Relaxed surfaces of Ho3Er2Se6 (C2/m)

Miller indices refer to the conventional cell with roughly a = 7.0 Å, b = 12.1 Å, c = 7.0 Å, beta = 109.5°. A slab's termination, or an adsorbate's site, needn't be the most stable one. Unless it was free, the lattice is the bulk crystal's, which may come from another functional.

A (131) slab with N added as an adsorbate (Er6Ho9NSe18), relaxed in RPBE with the first 22 atoms held:
34
Lattice="9.0857 0 0 3.6368 10.9211 0 0 0 21.1357" pbc="T T F"
Se 6.365 0.915 5.966
Se 0.919 2.736 6.28
Se 4.567 4.507 6.346
Se 8.258 6.324 6.343
Se 6.32 10.064 6.29
Se 11.722 8.234 6.365
Ho 3.647 1.817 6.647
Er 7.275 3.655 6.617
Ho 9.002 9.086 6.619
Er 3.633 10.907 6.591
Ho 1.87 5.465 6.718
Se 5.423 7.274 9.123
Se 8.992 0.043 9.282
Ho 0.941 2.75 9.32
Se 7.261 3.562 9.311
Er 4.574 4.544 9.317
Ho 8.173 6.375 9.318
Er 11.772 8.206 9.319
Se 9.085 9.188 9.325
Ho 6.319 10 9.316
Se 3.717 1.786 9.353
Se 1.838 5.476 9.513
N 7.777 6.481 11.623
Ho 7.656 4.221 11.997
Ho 5.546 7.191 11.951
Er 9.005 8.756 12.041
Ho 12.553 10.879 12.005
Er 3.721 1.758 12.053
Se 4.811 4.426 12.255
Se 2.738 8.134 12.255
Se 6.306 9.964 12.307
Se 0.956 2.599 12.354
Se 6.229 0.574 12.709
Se 7.911 6.616 13.618

A (131) slab with N added as an adsorbate (Er6Ho9NSe18), relaxed in RPBE with the first 22 atoms held:
34
Lattice="9.0857 0 0 3.6368 10.9211 0 0 0 21.1357" pbc="T T F"
Se 6.365 0.915 5.966
Se 0.919 2.736 6.28
Se 4.567 4.507 6.346
Se 8.258 6.324 6.343
Se 6.32 10.064 6.29
Se 11.722 8.234 6.365
Ho 3.647 1.817 6.647
Er 7.275 3.655 6.617
Ho 9.002 9.086 6.619
Er 3.633 10.907 6.591
Ho 1.87 5.465 6.718
Se 5.423 7.274 9.123
Se 8.992 0.043 9.282
Ho 0.941 2.75 9.32
Se 7.261 3.562 9.311
Er 4.574 4.544 9.317
Ho 8.173 6.375 9.318
Er 11.772 8.206 9.319
Se 9.085 9.188 9.325
Ho 6.319 10 9.316
Se 3.717 1.786 9.353
Se 1.838 5.476 9.513
N 6.564 1.675 11.791
Ho 5.366 7.242 11.94
Ho 7.353 3.648 12.009
Se 9.913 2.488 12.249
Se 11.815 8.284 12.166
Er 9.003 8.869 12.193
Se 6.354 9.943 12.161
Ho 8.089 0.318 12.301
Er 4.577 1.508 12.328
Se 4.59 4.485 12.268
Se 8.049 6.374 12.305
Se 9.532 10.664 14.179

A (131) slab with N added as an adsorbate (Er6Ho9NSe18), relaxed in RPBE with the first 22 atoms held:
34
Lattice="9.0857 0 0 3.6368 10.9211 0 0 0 21.1357" pbc="T T F"
Se 6.365 0.915 5.966
Se 0.919 2.736 6.28
Se 4.567 4.507 6.346
Se 8.258 6.324 6.343
Se 6.32 10.064 6.29
Se 11.722 8.234 6.365
Ho 3.647 1.817 6.647
Er 7.275 3.655 6.617
Ho 9.002 9.086 6.619
Er 3.633 10.907 6.591
Ho 1.87 5.465 6.718
Se 5.423 7.274 9.123
Se 8.992 0.043 9.282
Ho 0.941 2.75 9.32
Se 7.261 3.562 9.311
Er 4.574 4.544 9.317
Ho 8.173 6.375 9.318
Er 11.772 8.206 9.319
Se 9.085 9.188 9.325
Ho 6.319 10 9.316
Se 3.717 1.786 9.353
Se 1.838 5.476 9.513
N 7.837 6.632 11.441
Ho 12.407 10.919 12.034
Er 3.772 1.77 12.085
Ho 5.647 7.21 12.069
Se 5.026 4.406 12.245
Se 2.735 8.123 12.231
Se 6.227 10.028 12.249
Se 0.922 2.637 12.331
Er 8.855 8.388 12.417
Ho 7.915 4.836 12.615
Se 6.101 0.372 12.793
Se 7.591 6.875 14.476

A (10-1) slab with C added as an adsorbate (CEr6Ho9Se18), relaxed in RPBE with the first 22 atoms held:
34
Lattice="8.1369 0 0 0 12.1767 0 0 0 21.1956" pbc="T T F"
Se 0.03 0 5.973
Se 4.021 0 6.26
Se 4.11 3.996 6.37
Se 8.083 4.013 6.387
Se 4.11 8.18 6.37
Se 8.083 8.164 6.387
Er 2.021 2.048 6.61
Er 2.021 10.128 6.61
Ho 6.103 1.98 6.678
Ho 6.083 6.088 6.719
Ho 6.103 10.197 6.678
Se 2.024 6.088 9.173
Ho 4.062 0 9.348
Se 1.965 1.969 9.305
Ho 4.062 4.045 9.348
Er 8.13 4.067 9.348
Ho 4.062 8.131 9.348
Er 8.13 8.11 9.348
Se 1.965 10.207 9.305
Se 6.158 1.969 9.391
Se 6.158 10.207 9.391
Se 6.1 6.088 9.522
C 3.815 3.839 11.627
Ho 2.393 5.816 12.01
Ho 2.018 10.242 12.023
Ho 2.098 2.128 12.072
Er 5.775 2.501 12.092
Er 6.221 10.168 12.092
Se 0.052 4.108 12.26
Se 0.119 8.175 12.266
Se 4.063 8.233 12.307
Se 4.174 0.066 12.393
Se 0.019 0.029 12.664
Se 3.778 3.857 13.661

A (131) slab with C added as an adsorbate (CEr6Ho9Se18), relaxed in RPBE with the first 22 atoms held:
34
Lattice="9.0857 0 0 3.6368 10.9211 0 0 0 21.1357" pbc="T T F"
Se 6.365 0.915 5.966
Se 0.919 2.736 6.28
Se 4.567 4.507 6.346
Se 8.258 6.324 6.343
Se 6.32 10.064 6.29
Se 11.722 8.234 6.365
Ho 3.647 1.817 6.647
Er 7.275 3.655 6.617
Ho 9.002 9.086 6.619
Er 3.633 10.907 6.591
Ho 1.87 5.465 6.718
Se 5.423 7.274 9.123
Se 8.992 0.043 9.282
Ho 0.941 2.75 9.32
Se 7.261 3.562 9.311
Er 4.574 4.544 9.317
Ho 8.173 6.375 9.318
Er 11.772 8.206 9.319
Se 9.085 9.188 9.325
Ho 6.319 10 9.316
Se 3.717 1.786 9.353
Se 1.838 5.476 9.513
C 7.873 6.526 11.597
Ho 7.648 4.179 12.033
Ho 5.567 7.192 11.969
Ho 12.554 10.905 12.01
Er 3.738 1.765 12.057
Er 8.997 8.675 12.06
Se 4.785 4.427 12.232
Se 2.75 8.157 12.242
Se 0.979 2.606 12.348
Se 6.31 9.986 12.295
Se 6.253 0.626 12.683
Se 7.834 6.56 13.638

A (10-1) slab with O added as an adsorbate (Er6Ho9OSe18), relaxed in RPBE with the first 22 atoms held:
34
Lattice="8.1369 0 0 0 12.1767 0 0 0 21.1956" pbc="T T F"
Se 0.03 0 5.973
Se 4.021 0 6.26
Se 4.11 3.996 6.37
Se 8.083 4.013 6.387
Se 4.11 8.18 6.37
Se 8.083 8.164 6.387
Er 2.021 2.048 6.61
Er 2.021 10.128 6.61
Ho 6.103 1.98 6.678
Ho 6.083 6.088 6.719
Ho 6.103 10.197 6.678
Se 2.024 6.088 9.173
Ho 4.062 0 9.348
Se 1.965 1.969 9.305
Ho 4.062 4.045 9.348
Er 8.13 4.067 9.348
Ho 4.062 8.131 9.348
Er 8.13 8.11 9.348
Se 1.965 10.207 9.305
Se 6.158 1.969 9.391
Se 6.158 10.207 9.391
Se 6.1 6.088 9.522
Ho 1.954 6.105 11.968
Ho 1.861 10.147 12.023
Se 4.141 4.418 12.08
Er 6.14 10.054 12.094
Se 4.057 11.891 12.207
Se 0.167 3.898 12.346
Se 3.939 8.194 12.272
Se 8.098 8.059 12.351
Ho 2.526 2.116 12.64
Er 5.874 2.067 12.579
Se 8.04 12.099 12.859
O 4.241 2.106 13.813

A (10-1) slab with O added as an adsorbate (Er6Ho9OSe18), relaxed in RPBE with the first 22 atoms held:
34
Lattice="8.1369 0 0 0 12.1767 0 0 0 21.1956" pbc="T T F"
Se 0.03 0 5.973
Se 4.021 0 6.26
Se 4.11 3.996 6.37
Se 8.083 4.013 6.387
Se 4.11 8.18 6.37
Se 8.083 8.164 6.387
Er 2.021 2.048 6.61
Er 2.021 10.128 6.61
Ho 6.103 1.98 6.678
Ho 6.083 6.088 6.719
Ho 6.103 10.197 6.678
Se 2.024 6.088 9.173
Ho 4.062 0 9.348
Se 1.965 1.969 9.305
Ho 4.062 4.045 9.348
Er 8.13 4.067 9.348
Ho 4.062 8.131 9.348
Er 8.13 8.11 9.348
Se 1.965 10.207 9.305
Se 6.158 1.969 9.391
Se 6.158 10.207 9.391
Se 6.1 6.088 9.522
Ho 1.977 1.927 12.036
Er 6.072 2.022 12.11
Se 7.886 8.115 12.109
Se 4.273 8.162 12.114
Er 6.114 10.268 12.068
Se 3.966 3.943 12.337
Se 0.034 3.985 12.32
Ho 2.012 6.292 12.538
Se 3.995 12.107 12.468
Se 8.071 12.162 12.92
Ho 1.985 9.577 12.989
O 2.014 7.793 13.979

A (10-1) slab with O added as an adsorbate (Er6Ho9OSe18), relaxed in RPBE with the first 22 atoms held:
34
Lattice="8.1369 0 0 0 12.1767 0 0 0 21.1956" pbc="T T F"
Se 0.03 0 5.973
Se 4.021 0 6.26
Se 4.11 3.996 6.37
Se 8.083 4.013 6.387
Se 4.11 8.18 6.37
Se 8.083 8.164 6.387
Er 2.021 2.048 6.61
Er 2.021 10.128 6.61
Ho 6.103 1.98 6.678
Ho 6.083 6.088 6.719
Ho 6.103 10.197 6.678
Se 2.024 6.088 9.173
Ho 4.062 0 9.348
Se 1.965 1.969 9.305
Ho 4.062 4.045 9.348
Er 8.13 4.067 9.348
Ho 4.062 8.131 9.348
Er 8.13 8.11 9.348
Se 1.965 10.207 9.305
Se 6.158 1.969 9.391
Se 6.158 10.207 9.391
Se 6.1 6.088 9.522
O 4.19 4.379 11.442
Ho 2.036 10.038 12.05
Er 6.168 9.996 12.115
Ho 1.707 1.716 12.183
Se 8.002 3.893 12.235
Ho 2.522 5.47 12.221
Se 0.079 8.028 12.236
Er 5.242 2.782 12.328
Se 4.046 8.027 12.314
Se 4.142 12.127 12.378
Se 0.029 11.843 12.952
Se 3.119 3.301 14.079

A (10-1) slab with CO added as an adsorbate (CEr6Ho9OSe18), relaxed in RPBE with the first 22 atoms held:
35
Lattice="8.1369 0 0 0 12.1767 0 0 0 21.1956" pbc="T T F"
Se 0.03 0 5.973
Se 4.021 0 6.26
Se 4.11 3.996 6.37
Se 8.083 4.013 6.387
Se 4.11 8.18 6.37
Se 8.083 8.164 6.387
Er 2.021 2.048 6.61
Er 2.021 10.128 6.61
Ho 6.103 1.98 6.678
Ho 6.083 6.088 6.719
Ho 6.103 10.197 6.678
Se 2.024 6.088 9.173
Ho 4.062 0 9.348
Se 1.965 1.969 9.305
Ho 4.062 4.045 9.348
Er 8.13 4.067 9.348
Ho 4.062 8.131 9.348
Er 8.13 8.11 9.348
Se 1.965 10.207 9.305
Se 6.158 1.969 9.391
Se 6.158 10.207 9.391
Se 6.1 6.088 9.522
Ho 2.022 1.968 12.02
Ho 2.022 10.21 12.02
Er 6.113 2.04 12.087
Ho 2.054 6.089 12.083
Er 6.113 10.137 12.087
Se 0.033 3.985 12.283
Se 4.036 3.965 12.299
Se 0.033 8.192 12.282
Se 4.036 8.212 12.299
Se 4.109 0 12.435
Se 8.102 0 12.724
C 2.063 6.101 14.549
O 2.074 6.11 15.703

A (10-1) slab with CO added as an adsorbate (CEr6Ho9OSe18), relaxed in RPBE with the first 22 atoms held:
35
Lattice="8.1369 0 0 0 12.1767 0 0 0 21.1956" pbc="T T F"
Se 0.03 0 5.973
Se 4.021 0 6.26
Se 4.11 3.996 6.37
Se 8.083 4.013 6.387
Se 4.11 8.18 6.37
Se 8.083 8.164 6.387
Er 2.021 2.048 6.61
Er 2.021 10.128 6.61
Ho 6.103 1.98 6.678
Ho 6.083 6.088 6.719
Ho 6.103 10.197 6.678
Se 2.024 6.088 9.173
Ho 4.062 0 9.348
Se 1.965 1.969 9.305
Ho 4.062 4.045 9.348
Er 8.13 4.067 9.348
Ho 4.062 8.131 9.348
Er 8.13 8.11 9.348
Se 1.965 10.207 9.305
Se 6.158 1.969 9.391
Se 6.158 10.207 9.391
Se 6.1 6.088 9.522
Ho 2.004 1.98 12.022
Ho 2.033 6.1 11.975
Ho 2.011 10.189 12.018
Er 6.103 10.133 12.085
Er 6.084 2.076 12.197
Se 0.058 4.04 12.281
Se 3.976 4.021 12.294
Se 0.029 8.159 12.303
Se 4.017 8.179 12.317
Se 4.082 12.166 12.407
Se 8.109 12.154 12.662
C 6.012 2.355 14.636
O 5.958 2.531 15.775

A (131) slab with O added as an adsorbate (Er6Ho9OSe18), relaxed in RPBE with the first 22 atoms held:
34
Lattice="9.0857 0 0 3.6368 10.9211 0 0 0 21.1357" pbc="T T F"
Se 6.365 0.915 5.966
Se 0.919 2.736 6.28
Se 4.567 4.507 6.346
Se 8.258 6.324 6.343
Se 6.32 10.064 6.29
Se 11.722 8.234 6.365
Ho 3.647 1.817 6.647
Er 7.275 3.655 6.617
Ho 9.002 9.086 6.619
Er 3.633 10.907 6.591
Ho 1.87 5.465 6.718
Se 5.423 7.274 9.123
Se 8.992 0.043 9.282
Ho 0.941 2.75 9.32
Se 7.261 3.562 9.311
Er 4.574 4.544 9.317
Ho 8.173 6.375 9.318
Er 11.772 8.206 9.319
Se 9.085 9.188 9.325
Ho 6.319 10 9.316
Se 3.717 1.786 9.353
Se 1.838 5.476 9.513
Ho 5.374 7.165 11.926
Ho 7.199 3.656 12.02
Er 9.216 9.096 12.033
Se 9.927 2.843 12.126
Se 6.436 9.872 12.156
Se 4.514 4.462 12.323
Se 8.096 6.417 12.289
Se 2.86 8.448 12.327
Se 6.318 0.918 13.049
Er 3.32 1.686 12.99
Ho 0.291 0.26 13.085
O 1.881 0.934 14.231

A (131) slab with O added as an adsorbate (Er6Ho9OSe18), relaxed in RPBE with the first 22 atoms held:
34
Lattice="9.0857 0 0 3.6368 10.9211 0 0 0 21.1357" pbc="T T F"
Se 6.365 0.915 5.966
Se 0.919 2.736 6.28
Se 4.567 4.507 6.346
Se 8.258 6.324 6.343
Se 6.32 10.064 6.29
Se 11.722 8.234 6.365
Ho 3.647 1.817 6.647
Er 7.275 3.655 6.617
Ho 9.002 9.086 6.619
Er 3.633 10.907 6.591
Ho 1.87 5.465 6.718
Se 5.423 7.274 9.123
Se 8.992 0.043 9.282
Ho 0.941 2.75 9.32
Se 7.261 3.562 9.311
Er 4.574 4.544 9.317
Ho 8.173 6.375 9.318
Er 11.772 8.206 9.319
Se 9.085 9.188 9.325
Ho 6.319 10 9.316
Se 3.717 1.786 9.353
Se 1.838 5.476 9.513
Se 6.575 1.13 11.868
Ho 5.254 7.131 11.932
Ho 9.042 0.044 11.98
Ho 7.481 3.763 12.015
Se 6.089 9.798 12.127
Se 4.684 4.4 12.31
Se 8.029 6.557 12.274
Se 11.699 8.298 12.289
Er 3.819 1.542 12.446
Se 1.033 2.643 12.356
Er 8.955 9.479 12.415
O 4.56 0.035 13.639
